Relaxed structures from a DFT study of these cases:
- MoOF4 adsorbed on a full inhibitor layer of aniline (bound by aniline → C6H6N* + ½ H2; 2.6 per nm²) on bare Mo(110)
- the reaction MoOF4 → MoF4* + O* at a full inhibitor layer of aniline (bound by aniline → C6H6N* + ½ H2; 2.6 per nm²) on bare Mo(110)
- the reaction MoOF4 → MoOF3* + F* at a full inhibitor layer of aniline (bound by aniline → C6H6N* + ½ H2; 2.6 per nm²) on bare Mo(110)
- the reaction [C6H5N]H* + MoOF4 → [C6H5N]MoOF3* + HF at a full inhibitor layer of aniline (bound by aniline → C6H6N* + ½ H2; 2.6 per nm²) on bare Mo(110)
- MoOF4 adsorbed on a full inhibitor layer of aniline (bound by aniline → C6H6N* + ½ H2; 2.6 per nm²), less one molecule per cell, on bare Mo(110)
- the reaction MoOF4 → MoOF3* + F* at a full inhibitor layer of aniline (bound by aniline → C6H6N* + ½ H2; 2.6 per nm²), less one molecule per cell, on bare Mo(110)

They can include metastable forms and reference structures, such as a clean host or a free molecule. Learned potentials proposed many of the starting structures, and made any amorphous part.

A slab (C24F4H24Mo89N4O), relaxed in r2SCAN+rVV10 with the first 44 atoms held:
146
Lattice="12.9631 0 0 -6.1003 11.8623 0 0 0 25" pbc="T T F"
Mo 6.482 0 6
Mo 9.15 0.539 6
Mo 11.819 1.078 6
Mo 1.525 1.618 6
Mo 4.194 2.157 6
Mo 6.863 2.696 6
Mo 9.532 3.235 6
Mo -0.762 3.774 6
Mo 1.906 4.314 6
Mo 4.575 4.853 6
Mo 7.244 5.392 6
Mo -3.05 5.931 6
Mo -0.381 6.47 6
Mo 2.288 7.01 6
Mo 4.957 7.549 6
Mo 7.625 8.088 6
Mo -2.669 8.627 6
Mo 0 9.166 6
Mo 2.669 9.706 6
Mo 5.338 10.245 6
Mo -4.957 10.784 6
Mo -2.288 11.323 6
Mo 0 0 8.223
Mo 2.669 0.539 8.223
Mo 5.338 1.078 8.223
Mo 8.007 1.618 8.223
Mo 10.676 2.157 8.223
Mo 0.381 2.696 8.223
Mo 3.05 3.235 8.223
Mo 5.719 3.774 8.223
Mo 8.388 4.314 8.223
Mo -1.906 4.853 8.223
Mo 0.763 5.392 8.223
Mo 3.431 5.931 8.223
Mo 6.1 6.47 8.223
Mo 8.769 7.01 8.223
Mo -1.525 7.549 8.223
Mo 1.144 8.088 8.223
Mo 3.813 8.627 8.223
Mo 6.482 9.166 8.223
Mo -3.813 9.706 8.223
Mo -1.144 10.245 8.223
Mo 1.525 10.784 8.223
Mo 4.194 11.323 8.223
Mo 11.819 1.074 10.439
Mo 1.503 1.606 10.389
Mo 6.872 2.683 10.444
Mo 4.598 4.857 10.424
Mo 2.303 6.999 10.412
Mo 4.954 7.533 10.377
Mo -2.667 8.604 10.438
Mo 0.001 9.16 10.43
Mo 2.635 9.727 10.44
Mo -4.946 10.792 10.429
Mo -2.305 11.338 10.449
Mo 6.467 0.043 10.451
Mo 9.163 0.536 10.501
Mo 4.178 2.155 10.471
Mo 9.545 3.247 10.468
Mo -0.786 3.793 10.467
Mo 1.911 4.304 10.471
Mo 7.242 5.406 10.466
Mo -3.046 5.964 10.495
Mo -0.363 6.461 10.502
Mo 7.623 8.086 10.474
Mo 5.348 10.244 10.471
Mo 3.934 8.591 12.539
Mo -1.079 10.225 12.515
Mo 2.688 0.556 12.611
Mo 0.472 2.681 12.619
Mo 3.031 3.243 12.566
Mo 5.639 3.752 12.617
Mo 8.442 4.306 12.572
Mo 0.781 5.463 12.632
Mo 3.476 5.93 12.634
Mo 6.15 6.478 12.619
Mo 6.478 9.174 12.576
Mo -3.887 9.702 12.623
Mo 1.55 10.763 12.59
Mo 12.949 0.005 12.655
Mo 7.961 1.682 12.745
Mo 10.72 2.116 12.682
Mo -1.544 7.592 12.748
Mo 1.243 8.075 12.678
Mo 4.107 11.321 12.719
Mo 5.303 1.023 12.788
Mo -1.768 4.833 12.776
Mo 8.784 6.954 12.772
N 7.395 5.798 14.319
N -2.194 11.841 14.33
N 2.665 10.494 14.376
C 7.07 4.386 14.47
C 2.752 9.066 14.535
C -2.446 10.418 14.47
C -0.97 3.037 14.648
C 11.309 0.66 14.667
C 8.135 3.4 14.675
C 1.768 6.793 14.7
C 4.088 8.519 14.711
C -1.355 9.476 14.679
C 12.679 0.221 14.849
C 0.733 1.219 14.768
C 6.451 1.588 14.849
C 10.952 2.054 14.83
C 0.427 2.635 14.768
C 5.4 2.592 14.807
C 5.725 3.991 14.791
N -1.318 4.426 14.826
C 3.096 6.214 14.846
C 4.222 7.074 14.764
C -2.963 7.588 14.828
C 1.591 8.235 14.81
C -4.05 8.557 14.812
C -3.775 9.964 14.791
C 7.818 2.02 14.941
C -1.609 8.079 14.922
H -0.421 9.898 15.036
H 4.462 11.819 15.039
H 1.726 0.967 15.125
H 9.067 3.784 15.07
H 0.967 6.187 15.123
H 5.177 6.706 15.128
H 3.914 0.446 15.239
H 4.433 2.364 15.244
H 1.123 3.311 15.238
H 7.58 6.224 15.23
H 7.96 8.273 15.247
H 4.832 9.138 15.208
H -4.466 10.656 15.242
H 2.486 11.002 15.242
H 6.227 0.637 15.32
H 5.047 4.686 15.261
H -3.139 6.639 15.32
H 10.11 2.33 15.439
H 3.178 5.262 15.358
H 0.793 8.633 15.419
H 6.748 11.173 15.412
H -0.92 7.518 15.537
H 8.489 1.436 15.559
F 2.854 3.476 16.678
Mo -1.215 4.577 16.728
F 0.769 4.811 16.772
H 2.051 3.965 16.864
F 9.95 3.974 17.001
O -1.5 6.156 17.204
F -0.776 3.17 17.892

A slab (C24F3H23Mo89N4O), relaxed in r2SCAN+rVV10 with the first 44 atoms held:
144
Lattice="12.9631 0 0 -6.1003 11.8623 0 0 0 25" pbc="T T F"
Mo 6.482 0 6
Mo 9.15 0.539 6
Mo 11.819 1.078 6
Mo 1.525 1.618 6
Mo 4.194 2.157 6
Mo 6.863 2.696 6
Mo 9.532 3.235 6
Mo -0.762 3.774 6
Mo 1.906 4.314 6
Mo 4.575 4.853 6
Mo 7.244 5.392 6
Mo -3.05 5.931 6
Mo -0.381 6.47 6
Mo 2.288 7.01 6
Mo 4.957 7.549 6
Mo 7.625 8.088 6
Mo -2.669 8.627 6
Mo 0 9.166 6
Mo 2.669 9.706 6
Mo 5.338 10.245 6
Mo -4.957 10.784 6
Mo -2.288 11.323 6
Mo 0 0 8.223
Mo 2.669 0.539 8.223
Mo 5.338 1.078 8.223
Mo 8.007 1.618 8.223
Mo 10.676 2.157 8.223
Mo 0.381 2.696 8.223
Mo 3.05 3.235 8.223
Mo 5.719 3.774 8.223
Mo 8.388 4.314 8.223
Mo -1.906 4.853 8.223
Mo 0.763 5.392 8.223
Mo 3.431 5.931 8.223
Mo 6.1 6.47 8.223
Mo 8.769 7.01 8.223
Mo -1.525 7.549 8.223
Mo 1.144 8.088 8.223
Mo 3.813 8.627 8.223
Mo 6.482 9.166 8.223
Mo -3.813 9.706 8.223
Mo -1.144 10.245 8.223
Mo 1.525 10.784 8.223
Mo 4.194 11.323 8.223
Mo 11.819 1.075 10.439
Mo 1.501 1.606 10.391
Mo 6.872 2.683 10.442
Mo 4.598 4.858 10.422
Mo 2.302 6.999 10.412
Mo 4.953 7.533 10.377
Mo -2.667 8.606 10.436
Mo 0.001 9.16 10.429
Mo 2.635 9.726 10.441
Mo -4.946 10.793 10.431
Mo -2.304 11.339 10.45
Mo 6.468 0.042 10.45
Mo 9.163 0.536 10.501
Mo 4.178 2.155 10.468
Mo 9.545 3.247 10.468
Mo -0.786 3.791 10.469
Mo 1.91 4.304 10.471
Mo 7.241 5.406 10.464
Mo -3.045 5.966 10.494
Mo -0.364 6.46 10.501
Mo 7.623 8.087 10.474
Mo 5.349 10.245 10.472
Mo 3.934 8.589 12.542
Mo -1.079 10.223 12.516
Mo 2.691 0.561 12.61
Mo 0.476 2.687 12.636
Mo 3.031 3.244 12.561
Mo 5.638 3.753 12.615
Mo 8.442 4.305 12.569
Mo 0.778 5.462 12.634
Mo 3.476 5.927 12.635
Mo 6.149 6.48 12.618
Mo 6.478 9.175 12.576
Mo -3.886 9.704 12.62
Mo 1.55 10.762 12.591
Mo 12.946 0.01 12.663
Mo 7.962 1.682 12.745
Mo 10.723 2.116 12.68
Mo -1.545 7.591 12.746
Mo 1.242 8.074 12.677
Mo 4.109 11.317 12.719
Mo 5.305 1.024 12.785
Mo -1.776 4.832 12.775
Mo 8.783 6.955 12.769
N 7.395 5.798 14.318
N -2.187 11.836 14.328
N 2.666 10.488 14.377
C 7.073 4.385 14.469
C 2.751 9.059 14.535
C -2.442 10.414 14.466
C 11.316 0.649 14.666
C -0.984 3.036 14.654
C 8.136 3.398 14.672
C 1.763 6.786 14.691
C 4.085 8.51 14.714
C -1.354 9.469 14.678
C 12.689 0.224 14.849
C 0.734 1.235 14.758
C 6.449 1.587 14.846
C 10.95 2.04 14.828
C 5.399 2.593 14.797
C 0.425 2.656 14.787
C 5.726 3.994 14.785
N -1.37 4.415 14.831
C 3.09 6.203 14.845
C 4.219 7.063 14.761
C -2.97 7.589 14.818
C 1.588 8.228 14.807
C -4.054 8.562 14.807
C -3.773 9.967 14.789
C 7.816 2.019 14.94
C -1.614 8.073 14.918
H -0.42 9.888 15.038
H 4.475 11.802 15.037
H 1.73 0.978 15.107
H 9.07 3.778 15.068
H 0.965 6.178 15.118
H 5.172 6.699 15.132
H 3.935 0.433 15.242
H 4.428 2.355 15.222
H 5.051 4.698 15.244
H 7.583 6.223 15.228
H 7.955 8.279 15.243
H 4.829 9.126 15.214
H -4.461 10.661 15.24
H 2.492 10.997 15.243
H 6.224 0.638 15.32
H 1.081 3.324 15.332
H -3.151 6.64 15.307
H 10.107 2.307 15.438
H 3.157 5.268 15.391
H 0.791 8.624 15.42
H 6.767 11.183 15.422
H -0.931 7.509 15.538
H 8.486 1.439 15.564
Mo -1.272 4.602 16.73
F 0.634 4.905 16.708
F 9.932 3.875 17.013
O -1.682 6.156 17.202
F -0.788 3.252 17.941

A slab (C18F4H18Mo89N3O), relaxed in r2SCAN+rVV10 with the first 44 atoms held:
133
Lattice="12.9631 0 0 -6.1003 11.8623 0 0 0 22.5" pbc="T T F"
Mo 6.482 0 6
Mo 9.15 0.539 6
Mo 11.819 1.078 6
Mo 1.525 1.618 6
Mo 4.194 2.157 6
Mo 6.863 2.696 6
Mo 9.532 3.235 6
Mo -0.762 3.774 6
Mo 1.906 4.314 6
Mo 4.575 4.853 6
Mo 7.244 5.392 6
Mo -3.05 5.931 6
Mo -0.381 6.47 6
Mo 2.288 7.01 6
Mo 4.957 7.549 6
Mo 7.625 8.088 6
Mo -2.669 8.627 6
Mo 0 9.166 6
Mo 2.669 9.706 6
Mo 5.338 10.245 6
Mo -4.957 10.784 6
Mo -2.288 11.323 6
Mo 0 0 8.223
Mo 2.669 0.539 8.223
Mo 5.338 1.078 8.223
Mo 8.007 1.618 8.223
Mo 10.676 2.157 8.223
Mo 0.381 2.696 8.223
Mo 3.05 3.235 8.223
Mo 5.719 3.774 8.223
Mo 8.388 4.314 8.223
Mo -1.906 4.853 8.223
Mo 0.763 5.392 8.223
Mo 3.431 5.931 8.223
Mo 6.1 6.47 8.223
Mo 8.769 7.01 8.223
Mo -1.525 7.549 8.223
Mo 1.144 8.088 8.223
Mo 3.813 8.627 8.223
Mo 6.482 9.166 8.223
Mo -3.813 9.706 8.223
Mo -1.144 10.245 8.223
Mo 1.525 10.784 8.223
Mo 4.194 11.323 8.223
Mo 11.809 1.057 10.44
Mo 1.537 1.567 10.407
Mo 6.875 2.704 10.432
Mo -0.79 3.787 10.437
Mo 4.577 4.859 10.44
Mo 2.287 7.004 10.438
Mo 4.949 7.535 10.384
Mo -0.001 9.188 10.432
Mo -4.949 10.769 10.44
Mo 6.469 0.025 10.476
Mo 9.164 0.539 10.514
Mo 4.195 2.16 10.459
Mo 9.544 3.23 10.458
Mo 1.923 4.304 10.464
Mo 7.224 5.406 10.461
Mo 9.886 5.948 10.451
Mo -0.347 6.435 10.465
Mo 7.611 8.101 10.462
Mo -2.667 8.631 10.473
Mo 2.635 9.727 10.464
Mo 5.33 10.248 10.469
Mo -2.279 11.312 10.49
Mo 0.466 2.683 12.463
Mo 2.669 0.576 12.551
Mo 2.994 3.285 12.596
Mo 5.613 3.746 12.633
Mo 8.356 4.28 12.612
Mo 3.416 5.931 12.646
Mo 6.175 6.475 12.637
Mo -1.481 7.609 12.563
Mo 3.932 8.575 12.553
Mo 6.499 9.16 12.58
Mo 1.542 10.743 12.615
Mo 5.339 1.076 12.676
Mo 8.02 1.682 12.726
Mo 10.759 2.143 12.722
Mo -1.892 4.846 12.714
Mo 0.734 5.452 12.73
Mo 8.791 6.947 12.706
Mo 1.171 8.08 12.701
Mo -3.874 9.686 12.687
Mo -1.097 10.278 12.725
Mo 4.147 11.336 12.745
Mo 6.827 11.821 12.658
O -2.56 6.499 13.946
N 7.439 5.693 14.291
N -0.521 4.537 14.363
N 2.741 10.586 14.385
C 1.05 1.084 14.559
C 0.939 2.555 14.591
C -0.404 3.12 14.555
C 7.11 4.317 14.552
C 2.762 9.166 14.586
C 4.128 7.096 14.739
C 4.066 8.553 14.725
H 2.034 0.675 14.848
C 11.569 0.851 14.826
C 6.524 1.512 14.796
C 11.388 2.297 14.845
C 5.458 2.499 14.798
C 8.184 3.355 14.757
C 5.749 3.911 14.809
Mo -2.533 8.402 14.786
F -3.891 9.903 14.804
C -0.077 0.256 14.87
C 7.897 1.951 14.938
C 2.947 6.301 14.882
C 1.652 6.969 14.868
C 1.569 8.405 14.872
F -1.289 10.031 14.886
H 1.735 3.138 15.061
H 7.926 6.17 15.063
H 5.069 6.681 15.091
H 6.286 0.527 15.19
H 4.5 2.197 15.207
H 9.111 3.747 15.16
H -0.798 5.07 15.19
H 4.854 9.125 15.206
H 2.491 11.116 15.219
H 10.772 0.258 15.271
H 5.063 4.599 15.28
H 0.819 6.458 15.334
H 0.692 8.889 15.286
H 3.015 5.357 15.412
H 6.941 11.161 15.352
H 8.58 1.363 15.541
H 10.615 2.712 15.484
F 8.998 7.555 15.812
F -1.137 7.621 15.857

A slab (C18F4H18Mo89N3O), relaxed in r2SCAN+rVV10 with the first 44 atoms held:
133
Lattice="12.9631 0 0 -6.1003 11.8623 0 0 0 22.5" pbc="T T F"
Mo 6.482 0 6
Mo 9.15 0.539 6
Mo 11.819 1.078 6
Mo 1.525 1.618 6
Mo 4.194 2.157 6
Mo 6.863 2.696 6
Mo 9.532 3.235 6
Mo -0.762 3.774 6
Mo 1.906 4.314 6
Mo 4.575 4.853 6
Mo 7.244 5.392 6
Mo -3.05 5.931 6
Mo -0.381 6.47 6
Mo 2.288 7.01 6
Mo 4.957 7.549 6
Mo 7.625 8.088 6
Mo -2.669 8.627 6
Mo 0 9.166 6
Mo 2.669 9.706 6
Mo 5.338 10.245 6
Mo -4.957 10.784 6
Mo -2.288 11.323 6
Mo 0 0 8.223
Mo 2.669 0.539 8.223
Mo 5.338 1.078 8.223
Mo 8.007 1.618 8.223
Mo 10.676 2.157 8.223
Mo 0.381 2.696 8.223
Mo 3.05 3.235 8.223
Mo 5.719 3.774 8.223
Mo 8.388 4.314 8.223
Mo -1.906 4.853 8.223
Mo 0.763 5.392 8.223
Mo 3.431 5.931 8.223
Mo 6.1 6.47 8.223
Mo 8.769 7.01 8.223
Mo -1.525 7.549 8.223
Mo 1.144 8.088 8.223
Mo 3.813 8.627 8.223
Mo 6.482 9.166 8.223
Mo -3.813 9.706 8.223
Mo -1.144 10.245 8.223
Mo 1.525 10.784 8.223
Mo 4.194 11.323 8.223
Mo 11.821 1.064 10.442
Mo 1.544 1.58 10.394
Mo 6.875 2.697 10.416
Mo 4.58 4.865 10.426
Mo 2.282 7.002 10.446
Mo 4.947 7.543 10.378
Mo -0.005 9.181 10.448
Mo 6.476 0.029 10.46
Mo 9.173 0.546 10.509
Mo 4.185 2.167 10.462
Mo 9.543 3.242 10.45
Mo -0.774 3.795 10.454
Mo 1.924 4.301 10.476
Mo 7.237 5.409 10.456
Mo -3.058 5.962 10.45
Mo -0.336 6.454 10.459
Mo 7.608 8.069 10.469
Mo -2.675 8.628 10.482
Mo 2.634 9.735 10.465
Mo 5.326 10.24 10.466
Mo -4.966 10.76 10.458
Mo -2.286 11.328 10.482
Mo 0.503 2.639 12.532
Mo 3.921 8.596 12.535
Mo 12.945 0.031 12.603
Mo 2.738 0.498 12.63
Mo 3.03 3.234 12.57
Mo 5.652 3.793 12.618
Mo 8.457 4.325 12.562
Mo -1.832 4.853 12.623
Mo 3.43 5.949 12.631
Mo 6.141 6.481 12.612
Mo -1.528 7.608 12.613
Mo 6.479 9.133 12.642
Mo -3.936 9.632 12.61
Mo 1.579 10.784 12.612
Mo 5.392 1.153 12.651
Mo 8.01 1.714 12.73
Mo 10.756 2.142 12.714
Mo 1.19 8.083 12.716
Mo -1.048 10.327 12.718
Mo 0.723 5.464 12.753
Mo 8.75 6.874 12.842
Mo 4.155 11.398 12.757
O -2.823 10.714 13.91
N 7.328 5.82 14.328
N -0.639 4.64 14.387
F 7.561 9.538 14.352
N 2.759 10.582 14.388
C 7.04 4.411 14.487
C -0.581 3.217 14.566
Mo -2.156 8.843 14.628
C 2.782 9.16 14.578
C 0.809 1.16 14.718
C 0.739 2.618 14.699
C 8.134 3.457 14.687
C 4.148 7.092 14.746
C 4.087 8.546 14.711
C 11.307 0.992 14.84
C 6.518 1.579 14.79
C 5.437 2.553 14.784
C 5.707 3.966 14.802
C 12.61 0.358 14.862
C 7.875 2.055 14.928
C 11.198 2.433 14.866
C 2.973 6.292 14.878
C 1.677 6.956 14.865
F -3.762 7.602 14.872
C 1.598 8.391 14.878
F -0.654 10.216 14.926
H 1.757 0.721 15.033
H 9.043 3.886 15.092
H 5.088 6.678 15.095
H 6.295 0.593 15.192
H 4.477 2.238 15.18
H 1.521 3.199 15.184
H -0.883 5.18 15.218
H 7.549 6.3 15.203
H 4.881 9.121 15.179
H 2.476 11.1 15.22
H 10.504 0.429 15.306
H 4.999 4.642 15.257
H 0.849 6.442 15.339
H 0.741 8.881 15.316
H 6.615 11.223 15.27
H 10.401 2.895 15.43
H 3.044 5.339 15.392
H 8.566 1.5 15.553
F -1.361 7.698 15.952

A slab (C18F4H18Mo89N3O, net moment 0.7 μB), relaxed in r2SCAN+rVV10 with the first 44 atoms held:
133
Lattice="12.9631 0 0 -6.1003 11.8623 0 0 0 22.5" pbc="T T F"
Mo 6.482 0 6
Mo 9.15 0.539 6
Mo 11.819 1.078 6
Mo 1.525 1.618 6
Mo 4.194 2.157 6
Mo 6.863 2.696 6
Mo 9.532 3.235 6
Mo -0.762 3.774 6
Mo 1.906 4.314 6
Mo 4.575 4.853 6
Mo 7.244 5.392 6
Mo -3.05 5.931 6
Mo -0.381 6.47 6
Mo 2.288 7.01 6
Mo 4.957 7.549 6
Mo 7.625 8.088 6
Mo -2.669 8.627 6
Mo 0 9.166 6
Mo 2.669 9.706 6
Mo 5.338 10.245 6
Mo -4.957 10.784 6
Mo -2.288 11.323 6
Mo 0 0 8.223
Mo 2.669 0.539 8.223
Mo 5.338 1.078 8.223
Mo 8.007 1.618 8.223
Mo 10.676 2.157 8.223
Mo 0.381 2.696 8.223
Mo 3.05 3.235 8.223
Mo 5.719 3.774 8.223
Mo 8.388 4.314 8.223
Mo -1.906 4.853 8.223
Mo 0.763 5.392 8.223
Mo 3.431 5.931 8.223
Mo 6.1 6.47 8.223
Mo 8.769 7.01 8.223
Mo -1.525 7.549 8.223
Mo 1.144 8.088 8.223
Mo 3.813 8.627 8.223
Mo 6.482 9.166 8.223
Mo -3.813 9.706 8.223
Mo -1.144 10.245 8.223
Mo 1.525 10.784 8.223
Mo 4.194 11.323 8.223
Mo 11.82 1.063 10.439
Mo 1.544 1.582 10.393
Mo 6.876 2.697 10.415
Mo 9.543 3.241 10.45
Mo 4.58 4.866 10.426
Mo -3.059 5.961 10.45
Mo 2.283 7 10.446
Mo 4.947 7.543 10.378
Mo -0.005 9.181 10.449
Mo 6.477 0.029 10.46
Mo 9.174 0.544 10.509
Mo 4.184 2.167 10.46
Mo -0.774 3.795 10.455
Mo 1.924 4.301 10.476
Mo 7.238 5.408 10.454
Mo -0.337 6.454 10.462
Mo 7.609 8.068 10.466
Mo -2.674 8.627 10.488
Mo 2.634 9.735 10.466
Mo 5.327 10.239 10.466
Mo -4.963 10.758 10.458
Mo -2.286 11.33 10.479
Mo 0.504 2.637 12.532
Mo 3.924 8.593 12.538
Mo 12.944 0.029 12.601
Mo 2.739 0.497 12.628
Mo 5.39 1.154 12.647
Mo 3.031 3.236 12.569
Mo 5.653 3.793 12.616
Mo 8.456 4.322 12.562
Mo -1.832 4.852 12.623
Mo 3.427 5.947 12.633
Mo 6.147 6.48 12.61
Mo -1.523 7.609 12.617
Mo 6.481 9.132 12.642
Mo -3.94 9.641 12.605
Mo 1.578 10.783 12.613
Mo 8.011 1.712 12.732
Mo 10.756 2.141 12.713
Mo 1.191 8.08 12.71
Mo -1.046 10.327 12.718
Mo 0.72 5.464 12.756
Mo 8.753 6.87 12.846
Mo 4.155 11.394 12.756
O -2.824 10.71 13.905
N 7.328 5.816 14.329
N -0.642 4.634 14.388
F 7.576 9.513 14.353
N 2.757 10.579 14.387
C 7.038 4.407 14.486
C -0.581 3.211 14.566
C 2.777 9.156 14.577
C 0.813 1.156 14.712
C 0.739 2.614 14.699
C 8.132 3.452 14.685
C 4.082 8.542 14.713
Mo -2.154 8.841 14.657
C 11.312 0.984 14.838
C 6.514 1.575 14.788
C 5.434 2.551 14.783
C 5.705 3.963 14.802
C 4.143 7.089 14.751
C 12.616 0.351 14.857
C 7.872 2.05 14.926
C 11.199 2.424 14.865
C 2.969 6.289 14.88
C 1.673 6.952 14.863
F -3.74 7.556 14.871
C 1.593 8.387 14.876
F -0.648 10.228 14.915
H 1.763 0.72 15.026
H 9.041 3.879 15.092
H 5.084 6.675 15.1
H 6.29 0.59 15.19
H 4.474 2.236 15.179
H 1.521 3.195 15.184
H -0.887 5.172 15.22
H 7.555 6.295 15.203
H 4.875 9.119 15.183
H 2.472 11.097 15.218
H 10.51 0.42 15.303
H 4.998 4.64 15.256
H 0.844 6.438 15.336
H 0.735 8.875 15.314
H 6.624 11.217 15.268
H 10.4 2.884 15.428
H 3.039 5.336 15.393
H 8.562 1.496 15.553
F -1.361 7.722 16.003
